Relaxed structures: Fm-3m K2Pt(111) on P63/mmc WSe2(0001)

3 cells of K2Pt(111) on 7 of WSe2(0001), with [11-2] along [5-4-10]; the film is strained by −4.9% and −4.9% in the plane and +5.4% along its normal. The learned potential PET-MAD placed the film on the substrate, for up to three pairs of terminations. DFT then relaxed up to 6 Å on each side of the interface, with the rest of the substrate held and the rest of the film rigid, and the same atoms of each slab alone.

The interface (36 K, 18 Pt, 56 Se and 28 W atoms), relaxed in r2SCAN+rVV10:
138
Lattice="-1.6497 8.5719 0 -6.5986 -5.7146 0 0 0 64.8" pbc="T T F"
Se -6.592 -1.912 6.632
Se -3.293 -1.912 6.632
Se -4.942 0.946 6.632
Se -1.643 0.946 6.632
Se -6.592 3.803 6.632
Se -3.293 3.803 6.632
Se -1.643 6.66 6.632
W -6.595 -3.817 8.295
W -4.945 -0.959 8.295
W -1.646 -0.959 8.295
W -6.595 1.898 8.295
W -3.296 1.898 8.295
W -4.945 4.755 8.295
W -1.646 4.755 8.295
Se -6.595 -1.912 9.956
Se -3.296 -1.912 9.956
Se -4.945 0.945 9.956
Se -1.646 0.945 9.956
Se -6.595 3.803 9.956
Se -3.296 3.803 9.956
Se -1.646 6.66 9.956
Se -6.599 -3.81 13.272
Se -4.949 -0.952 13.272
Se -1.65 -0.952 13.272
Se -6.599 1.905 13.272
Se -3.299 1.905 13.272
Se -4.949 4.762 13.272
Se -1.65 4.762 13.272
W -6.599 -1.905 14.938
W -3.299 -1.905 14.938
W -4.949 0.952 14.938
W -1.65 0.952 14.938
W -6.599 3.81 14.938
W -3.299 3.81 14.938
W -1.65 6.667 14.938
Se -6.599 -3.81 16.604
Se -4.949 -0.952 16.604
Se -1.65 -0.952 16.604
Se -6.599 1.905 16.604
Se -3.299 1.905 16.604
Se -4.949 4.762 16.604
Se -1.65 4.762 16.604
Se -6.599 -1.905 19.813
Se -3.299 -1.905 19.813
Se -4.949 0.952 19.813
Se -1.65 0.952 19.813
Se -6.599 3.81 19.813
Se -3.299 3.81 19.813
Se -1.65 6.667 19.813
W -6.599 -3.81 21.48
W -4.949 -0.952 21.48
W -1.65 -0.952 21.48
W -6.599 1.905 21.48
W -3.299 1.905 21.48
W -4.949 4.762 21.48
W -1.65 4.762 21.48
Se -6.599 -1.905 23.146
Se -3.299 -1.905 23.146
Se -4.949 0.952 23.146
Se -1.65 0.952 23.146
Se -6.599 3.81 23.146
Se -3.299 3.81 23.146
Se -1.65 6.667 23.146
Se -6.599 -3.793 26.412
Se -4.948 -0.932 26.416
Se -1.647 -0.931 26.412
Se -6.6 1.928 26.412
Se -3.296 1.929 26.418
Se -4.948 4.778 26.417
Se -1.654 4.785 26.417
W -6.606 -1.891 28.078
W -3.29 -1.888 28.079
W -4.95 0.981 28.079
W -1.647 0.969 28.084
W -6.602 3.827 28.084
W -3.299 3.83 28.09
W -1.65 6.691 28.083
Se -4.949 -0.933 29.72
Se -6.601 -3.783 29.755
Se -1.652 -0.935 29.757
Se -6.594 1.924 29.756
Se -3.299 1.918 29.755
Se -4.956 4.787 29.755
Se -1.641 4.788 29.753
K -6.556 -5.641 32.736
K -3.263 3.882 32.718
K -4.902 -0.867 32.941
Pt -7.119 -2.792 34.022
Pt -2.138 -1.834 34.029
Pt -5.462 2.002 34.034
K -4.354 -3.741 35.241
K -7.668 0.077 35.241
K -2.696 1.04 35.243
K -7.101 -2.776 37.344
K -2.153 -1.824 37.346
K -5.453 1.986 37.346
Pt -4.353 -3.728 38.568
Pt -7.652 0.081 38.568
Pt -2.703 1.034 38.568
K -6.551 -5.634 39.766
K -4.902 -0.872 39.766
K -3.252 3.89 39.766
K -4.353 -3.728 41.929
K -7.652 0.082 41.929
K -2.703 1.034 41.929
Pt -6.553 -5.633 43.128
Pt -4.903 -0.871 43.128
Pt -3.253 3.891 43.128
K -7.101 -2.777 44.327
K -2.152 -1.824 44.327
K -5.452 1.985 44.327
K -6.552 -5.633 46.489
K -4.902 -0.871 46.489
K -3.253 3.891 46.489
Pt -7.102 -2.776 47.688
Pt -2.153 -1.823 47.688
Pt -5.453 1.986 47.688
K -4.352 -3.729 48.887
K -7.651 0.081 48.887
K -2.702 1.033 48.887
K -7.102 -2.776 51.049
K -2.153 -1.823 51.049
K -5.452 1.987 51.049
Pt -4.353 -3.728 52.248
Pt -7.652 0.081 52.248
Pt -2.703 1.034 52.248
K -6.549 -5.631 53.462
K -4.9 -0.869 53.462
K -3.25 3.893 53.462
K -4.344 -3.715 55.582
K -7.643 0.094 55.582
K -2.694 1.047 55.582
Pt -6.545 -5.62 56.797
Pt -4.895 -0.858 56.797
Pt -3.246 3.904 56.797
K -7.09 -2.763 58.119
K -2.141 -1.81 58.119
K -5.44 2 58.119

The strained slab of Fm-3m K2Pt(111) alone (36 K and 18 Pt atoms), relaxed in r2SCAN+rVV10:
54
Lattice="-1.6497 8.5719 0 -6.5986 -5.7146 0 0 0 40.32" pbc="T T F"
K -6.548 -5.629 7.534
K -4.898 -0.866 7.535
K -3.249 3.896 7.534
Pt -7.1 -2.772 8.755
Pt -2.15 -1.819 8.756
Pt -5.45 1.991 8.756
K -4.35 -3.724 9.999
K -7.649 0.085 9.998
K -2.701 1.038 9.999
K -7.098 -2.772 12.096
K -2.148 -1.82 12.097
K -5.448 1.99 12.097
Pt -4.35 -3.725 13.317
Pt -7.65 0.085 13.317
Pt -2.701 1.037 13.317
K -6.549 -5.63 14.515
K -4.899 -0.868 14.515
K -3.25 3.894 14.515
K -4.35 -3.724 16.678
K -7.649 0.085 16.678
K -2.7 1.038 16.678
Pt -6.55 -5.63 17.877
Pt -4.9 -0.867 17.877
Pt -3.251 3.895 17.877
K -7.099 -2.773 19.075
K -2.15 -1.821 19.075
K -5.449 1.989 19.075
K -6.55 -5.629 21.238
K -4.9 -0.867 21.238
K -3.25 3.895 21.238
Pt -7.1 -2.772 22.437
Pt -2.151 -1.82 22.437
Pt -5.45 1.99 22.437
K -4.349 -3.725 23.636
K -7.649 0.084 23.636
K -2.7 1.037 23.636
K -7.099 -2.772 25.798
K -2.15 -1.82 25.798
K -5.45 1.99 25.798
Pt -4.35 -3.725 26.997
Pt -7.65 0.085 26.997
Pt -2.701 1.037 26.997
K -6.547 -5.628 28.211
K -4.897 -0.866 28.211
K -3.247 3.897 28.211
K -4.341 -3.712 30.331
K -7.641 0.098 30.331
K -2.692 1.05 30.331
Pt -6.543 -5.616 31.546
Pt -4.893 -0.854 31.546
Pt -3.243 3.908 31.546
K -7.087 -2.759 32.868
K -2.139 -1.807 32.868
K -5.438 2.003 32.868
